Relaxed structures from a DFT study of gaseous WF2Cl2; name: dichlorodifluorotungsten

They can include metastable forms and fragments. An ion may have rearranged or come apart. Learned potentials proposed many of the starting structures.

The neutral form of WF2Cl2 (2 Cl, 2 F and 1 W atoms, triplet), relaxed in ωB97X-D3(BJ):
5
pbc="F F F"
W 0.137 -0.009 -0.085
F 0.765 -1.583 -0.86
F 1.246 1.462 -0.371
Cl -0.196 -0.313 2.124
Cl -1.951 0.443 -0.808

The cation of WF2Cl2 (2 Cl, 2 F and 1 W atoms, charge +1, doublet), relaxed in ωB97X-D3(BJ):
5
pbc="F F F"
W -0.18 -0.023 0.069
F -0.885 -1.664 -0.129
F -0.918 1.442 0.803
Cl 1.642 -0.342 1.206
Cl 0.341 0.586 -1.949

The anion of WF2Cl2 (2 Cl, 2 F and 1 W atoms, charge -1, doublet), relaxed in ωB97X-D3(BJ):
5
pbc="F F F"
W 0 0 0
F -0.272 -1.807 -0.334
F 0.272 1.807 0.334
Cl 1.144 -0.539 1.991
Cl -1.144 0.539 -1.991
